Relaxed structures: Pnma Pt3Ge2(100) on P63/mmc La(0001)

3 cells of Pt3Ge2(100) on 13 of La(0001), with [011] along [5-4-10]; the film is strained by +4.5% and −3.0% in the plane and −0.4% along its normal. The learned potential PET-MAD placed the film on the substrate, for up to three pairs of terminations. DFT then relaxed up to 6 Å on each side of the interface, with the rest of the substrate held and the rest of the film rigid, and the same atoms of each slab alone.

The interface (48 Ge, 52 La and 72 Pt atoms), relaxed in r2SCAN+rVV10:
172
Lattice="-1.8751 9.7435 0 -15.0011 -6.4957 0 0 0 34.56" pbc="T T F"
La -14.997 -4.337 6.605
La -11.247 -4.337 6.605
La -13.122 -1.089 6.605
La -9.372 -1.089 6.605
La -5.621 -1.089 6.605
La -14.997 2.159 6.605
La -11.247 2.159 6.605
La -7.496 2.159 6.605
La -3.746 2.159 6.605
La -9.372 5.407 6.605
La -5.621 5.407 6.605
La -1.871 5.407 6.605
La -3.746 8.655 6.605
La -13.114 -3.259 9.374
La -9.364 -3.259 9.374
La -14.989 -0.012 9.374
La -11.239 -0.012 9.374
La -7.488 -0.012 9.374
La -3.738 -0.012 9.374
La -16.864 3.236 9.374
La -13.114 3.236 9.374
La -9.364 3.236 9.374
La -5.613 3.236 9.374
La -1.863 3.236 9.374
La -7.488 6.484 9.374
La -3.738 6.484 9.374
La -3.377 2.146 12.006
La -1.77 5.852 12.148
La -11.163 -4.002 12.313
La -5.517 -0.993 12.348
La -7.539 2.181 12.318
La -5.487 5.729 12.331
La -13.011 -1.117 12.456
La -11.165 2.024 12.483
La -14.962 2.762 12.475
La -9.087 5.275 12.544
La -9.248 -0.767 12.552
La -15.023 -4.212 12.684
La -3.612 8.667 12.678
La -5.503 3.306 14.448
La -12.182 3.744 15.421
La -1.846 4.89 15.383
La -6.018 -0.475 15.494
La -8.503 -3.087 15.569
La -14.347 0.91 15.558
La -3.123 1.669 15.679
La -13.331 -3.837 15.88
La -8.979 1.585 16.058
La -4.791 7.008 16.054
La -11.399 -1.006 16.187
La -7.462 4.71 16.188
La -2.175 9.521 16.16
Pt -6.06 1.928 17.186
Pt -0.915 2.666 17.219
Pt -10.774 -3.782 17.368
Pt -11.851 1.623 17.371
Pt -4.015 4.205 17.351
Pt -1.964 6.956 17.4
Pt -14.54 -1.226 17.507
Pt -8.299 -1.054 17.515
Pt -14.383 3.198 17.485
Pt -10.149 4.269 17.512
Pt -7.595 7.192 17.541
Pt -3.828 -0.177 17.671
Ge -14.389 -5.282 18.743
Ge -12.622 -2.4 18.701
Ge -14.504 0.994 18.742
Ge -8.177 3.05 18.702
Ge -1.771 4.72 18.718
Ge -5.797 5.589 18.727
Ge -3.767 8.405 18.73
Ge -8.178 -3.275 18.762
Ge -6.066 -0.374 18.791
Ge -10.141 0.197 18.755
Ge -3.883 2.139 18.789
Ge -12.283 3.791 18.822
Pt -10.283 -2.094 19.717
Pt -12.473 -0.126 19.732
Pt -1.791 0.999 19.653
Pt -12.268 -4.589 19.844
Pt -14.822 -3.071 19.829
Pt -7.933 0.86 19.806
Pt -16.501 2.216 19.756
Pt -10.387 2.422 19.841
Pt -5.904 3.335 19.787
Pt -8.091 5.279 19.793
Pt -3.59 6.151 19.769
Pt -6.017 7.792 19.915
Pt -8.362 -3.395 21.308
Pt -5.908 -0.361 21.327
Pt -14.608 0.902 21.308
Pt -3.981 1.961 21.304
Pt -1.561 4.995 21.312
Pt -12.145 3.946 21.358
Ge -13.865 -1.475 21.749
Ge -8.554 -0.908 21.667
Ge -1.416 2.506 21.748
Ge -14.802 3.4 21.687
Ge -4.167 4.461 21.685
Ge -3.195 -0.4 21.778
Ge -12.04 1.443 21.752
Ge -9.465 3.963 21.775
Ge -7.659 6.883 21.778
Ge -11.049 -3.429 21.879
Ge -6.695 1.978 21.897
Ge -2.291 7.352 21.863
Pt -11.206 -0.933 22.14
Pt -0.608 0.128 22.128
Pt -13.676 -3.959 22.184
Pt -9.291 1.474 22.19
Pt -6.829 4.484 22.17
Pt -4.895 6.84 22.198
Pt -15.507 -2.49 23.692
Pt -9.413 -2.443 23.674
Pt -4.881 -1.407 23.692
Pt -13.29 0.232 23.681
Pt -7.267 0.233 23.704
Pt -2.664 1.314 23.681
Pt -15.664 1.888 23.674
Pt -11.132 2.923 23.692
Pt -5.038 2.97 23.674
Pt -13.517 4.563 23.704
Pt -8.914 5.645 23.681
Pt -2.892 5.646 23.704
Ge -13.572 -3.836 24.727
Ge -11.36 -1.109 24.681
Ge -0.734 -0.026 24.681
Ge -9.197 1.577 24.727
Ge -6.985 4.304 24.681
Ge -4.822 6.99 24.727
Ge -15.576 -0.297 24.921
Ge -4.95 0.786 24.921
Ge -11.201 5.117 24.921
Ge -7.168 -1.937 24.961
Ge -13.419 2.394 24.961
Ge -2.793 3.476 24.961
Pt -11.237 -3.323 25.872
Pt -13.651 -1.605 25.878
Pt -9.095 -0.643 25.899
Pt -3.025 -0.522 25.878
Pt -11.505 1.098 25.883
Pt -6.862 2.09 25.872
Pt -0.879 2.18 25.883
Pt -15.345 3.688 25.899
Pt -9.275 3.808 25.878
Pt -4.719 4.77 25.899
Pt -7.129 6.511 25.883
Pt -2.486 7.503 25.872
Pt -7.352 -2.162 27.519
Pt -15.398 -0.083 27.492
Pt -4.772 0.999 27.492
Pt -13.603 2.168 27.519
Pt -2.977 3.251 27.519
Pt -11.023 5.33 27.492
Ge -11.808 -5.042 27.744
Ge -7.433 0.371 27.744
Ge -3.058 5.784 27.744
Ge -15.306 -2.603 27.757
Ge -4.68 -1.52 27.757
Ge -10.931 2.81 27.757
Ge -10.076 -2.077 27.878
Ge -12.664 -0.17 27.868
Ge -2.039 0.913 27.868
Ge -16.326 2.254 27.878
Ge -5.701 3.336 27.878
Ge -8.289 5.243 27.868
Pt -14.468 -4.943 28.166
Pt -12.664 -2.713 28.16
Pt -10.093 0.47 28.166
Pt -8.289 2.7 28.16
Pt -5.718 5.883 28.166
Pt -3.914 8.113 28.16

The strained slab of Pnma Pt3Ge2(100) alone (48 Ge and 72 Pt atoms), relaxed in r2SCAN+rVV10:
120
Lattice="-1.8751 9.7435 0 -15.0011 -6.4957 0 0 0 24" pbc="T T F"
Pt -10.466 -3.771 6.819
Pt -14.429 -1.113 6.823
Pt -3.803 -0.03 6.823
Pt -6.091 1.641 6.819
Pt -10.054 4.3 6.823
Pt -1.716 7.054 6.819
Pt -8.254 -1.022 6.923
Pt -12.246 1.579 6.919
Pt -1.62 2.662 6.92
Pt -14.505 3.309 6.923
Pt -3.879 4.392 6.923
Pt -7.871 6.992 6.919
Ge -12.444 -2.433 7.46
Ge -8.068 2.98 7.46
Ge -3.693 8.393 7.46
Ge -14.627 -5.137 7.559
Ge -10.252 0.276 7.558
Ge -5.876 5.689 7.559
Ge -8.257 -3.252 7.793
Ge -6.004 -0.533 7.815
Ge -14.507 1.078 7.793
Ge -3.881 2.161 7.792
Ge -12.255 3.798 7.815
Ge -1.629 4.881 7.815
Pt -12.305 -4.508 8.92
Pt -14.66 -3.009 8.887
Pt -10.243 -1.867 8.864
Pt -12.585 -0.348 8.909
Pt -1.959 0.734 8.909
Pt -7.929 0.905 8.92
Pt -10.285 2.404 8.886
Pt -16.493 2.463 8.864
Pt -5.867 3.546 8.864
Pt -8.21 5.065 8.909
Pt -3.554 6.319 8.92
Pt -5.909 7.817 8.887
Pt -8.343 -3.354 10.306
Pt -5.912 -0.41 10.323
Pt -14.594 0.977 10.306
Pt -3.968 2.059 10.306
Pt -12.162 3.92 10.323
Pt -1.536 5.003 10.323
Ge -8.538 -0.884 10.718
Ge -11.982 1.446 10.732
Ge -1.357 2.529 10.732
Ge -14.789 3.447 10.718
Ge -4.163 4.529 10.718
Ge -7.607 6.86 10.732
Ge -13.874 -1.438 10.841
Ge -3.248 -0.355 10.841
Ge -9.499 3.975 10.841
Ge -11.014 -3.425 10.859
Ge -6.639 1.989 10.859
Ge -2.263 7.402 10.86
Pt -13.667 -3.933 11.247
Pt -11.207 -0.918 11.224
Pt -0.581 0.165 11.224
Pt -9.292 1.481 11.246
Pt -6.832 4.495 11.224
Pt -4.917 6.894 11.246
Pt -15.485 -2.449 12.719
Pt -9.392 -2.402 12.7
Pt -4.859 -1.366 12.719
Pt -13.268 0.273 12.708
Pt -7.245 0.274 12.731
Pt -2.642 1.355 12.708
Pt -15.642 1.929 12.7
Pt -11.11 2.964 12.719
Pt -5.016 3.011 12.7
Pt -13.495 4.604 12.731
Pt -8.893 5.686 12.708
Pt -2.87 5.687 12.731
Ge -11.338 -1.068 13.707
Ge -0.713 0.015 13.707
Ge -6.963 4.345 13.707
Ge -13.551 -3.795 13.753
Ge -9.175 1.618 13.753
Ge -4.8 7.031 13.753
Ge -15.554 -0.256 13.947
Ge -4.929 0.827 13.947
Ge -11.179 5.158 13.947
Ge -7.146 -1.896 13.988
Ge -13.397 2.435 13.988
Ge -2.771 3.517 13.988
Pt -11.215 -3.282 14.899
Pt -13.629 -1.564 14.904
Pt -9.073 -0.602 14.925
Pt -3.003 -0.481 14.904
Pt -11.483 1.139 14.909
Pt -6.84 2.131 14.899
Pt -0.857 2.221 14.909
Pt -15.323 3.729 14.925
Pt -9.254 3.849 14.904
Pt -4.697 4.811 14.925
Pt -7.108 6.552 14.909
Pt -2.464 7.544 14.899
Pt -7.331 -2.121 16.545
Pt -15.376 -0.042 16.518
Pt -4.75 1.04 16.518
Pt -13.581 2.209 16.545
Pt -2.955 3.292 16.545
Pt -11.001 5.371 16.518
Ge -11.787 -5.001 16.771
Ge -15.284 -2.562 16.783
Ge -4.658 -1.479 16.783
Ge -7.411 0.412 16.771
Ge -10.909 2.851 16.783
Ge -3.036 5.825 16.771
Ge -10.054 -2.036 16.904
Ge -12.643 -0.129 16.895
Ge -2.017 0.954 16.895
Ge -16.305 2.295 16.904
Ge -5.679 3.377 16.904
Ge -8.267 5.284 16.895
Pt -14.447 -4.902 17.192
Pt -12.642 -2.672 17.186
Pt -10.071 0.511 17.192
Pt -8.267 2.741 17.186
Pt -5.696 5.924 17.192
Pt -3.892 8.154 17.186

The strained slab of Pnma Pt3Ge2(100) alone (48 Ge and 72 Pt atoms), relaxed in r2SCAN+rVV10:
120
Lattice="-1.8751 9.7435 0 -15.0011 -6.4957 0 0 0 24" pbc="T T F"
Pt -9.417 -1.272 6.834
Pt -15.666 3.059 6.833
Pt -5.039 4.143 6.834
Pt -11.371 -3.505 6.851
Pt -7.002 1.913 6.852
Pt -2.623 7.325 6.852
Ge -6.967 -0.685 6.962
Ge -13.215 3.643 6.965
Ge -2.589 4.728 6.965
Ge -11.926 -0.898 7.088
Ge -1.299 0.189 7.086
Ge -7.548 4.523 7.083
Ge -13.809 -4.167 7.162
Ge -8.94 -3.692 7.159
Ge -15.192 0.64 7.157
Ge -9.436 1.244 7.165
Ge -4.569 1.723 7.156
Ge -5.059 6.66 7.164
Pt -14.219 -1.541 7.561
Pt -3.59 -0.455 7.561
Pt -11.811 1.679 7.603
Pt -1.184 2.762 7.602
Pt -9.837 3.873 7.559
Pt -7.435 7.094 7.601
Pt -7.992 -2.075 9.052
Pt -5.879 0.513 9.069
Pt -14.244 2.256 9.053
Pt -3.618 3.338 9.053
Pt -12.126 4.844 9.071
Pt -1.502 5.93 9.071
Pt -14.81 -5.688 9.16
Pt -12.563 -3.095 9.241
Pt -10.435 -0.276 9.161
Pt -8.189 2.316 9.244
Pt -6.06 5.138 9.16
Pt -3.814 7.731 9.243
Ge -14.502 -1.721 10.101
Ge -3.878 -0.638 10.102
Ge -12.351 1.023 10.059
Ge -1.725 2.106 10.059
Ge -10.127 3.691 10.102
Ge -7.975 6.436 10.059
Ge -10.283 -2.547 10.236
Ge -16.535 1.784 10.236
Ge -5.908 2.866 10.235
Ge -12.529 -5.293 10.314
Ge -8.155 0.118 10.314
Ge -3.779 5.532 10.314
Pt -14.474 -3.886 11.348
Pt -12.243 -1.154 11.315
Pt -6.201 -1.176 11.341
Pt -1.617 -0.07 11.315
Pt -14.624 0.451 11.291
Pt -10.099 1.527 11.348
Pt -3.998 1.534 11.291
Pt -12.451 3.155 11.34
Pt -1.825 4.238 11.34
Pt -7.867 4.26 11.315
Pt -10.248 5.864 11.291
Pt -5.723 6.94 11.348
Pt -12.64 -5.392 12.801
Pt -10.198 -2.377 12.76
Pt -8.264 0.021 12.801
Pt -16.449 1.953 12.76
Pt -5.823 3.036 12.76
Pt -3.889 5.434 12.801
Ge -12.834 -2.89 13.177
Ge -5.597 0.549 13.192
Ge -8.459 2.523 13.177
Ge -11.847 4.879 13.192
Ge -1.221 5.962 13.192
Ge -4.083 7.936 13.177
Ge -7.494 -2.329 13.294
Ge -10.924 -0.011 13.301
Ge -0.298 1.071 13.301
Ge -13.744 2.002 13.294
Ge -3.119 3.084 13.294
Ge -6.549 5.402 13.301
Pt -15.524 -2.943 13.742
Pt -4.898 -1.861 13.742
Pt -13.545 -0.485 13.697
Pt -2.92 0.598 13.697
Pt -11.148 2.47 13.742
Pt -9.17 4.928 13.697
Pt -9.158 -3.285 15.114
Pt -11.534 -1.818 15.12
Pt -6.897 -0.514 15.148
Pt -15.408 1.046 15.114
Pt -4.782 2.128 15.114
Pt -7.159 3.595 15.12
Pt -13.148 3.816 15.148
Pt -2.522 4.899 15.148
Pt -2.783 9.008 15.12
Pt -13.637 -4.435 15.158
Pt -9.262 0.979 15.158
Pt -4.886 6.392 15.158
Ge -13.445 -0.368 16.209
Ge -2.819 0.715 16.209
Ge -9.069 5.045 16.209
Ge -15.616 -3.045 16.28
Ge -4.99 -1.962 16.28
Ge -11.241 2.369 16.28
Ge -9.222 -1.165 16.502
Ge -15.472 3.166 16.502
Ge -4.846 4.248 16.502
Ge -11.403 -3.863 16.626
Ge -7.028 1.551 16.626
Ge -2.653 6.964 16.626
Pt -7.254 -2.485 17.129
Pt -11.214 0.118 17.133
Pt -0.588 1.201 17.133
Pt -13.504 1.845 17.129
Pt -2.878 2.928 17.129
Pt -6.838 5.532 17.133
Pt -13.383 -2.548 17.211
Pt -15.651 -0.818 17.196
Pt -5.026 0.265 17.196
Pt -9.008 2.865 17.211
Pt -11.276 4.595 17.196
Pt -4.632 8.278 17.211
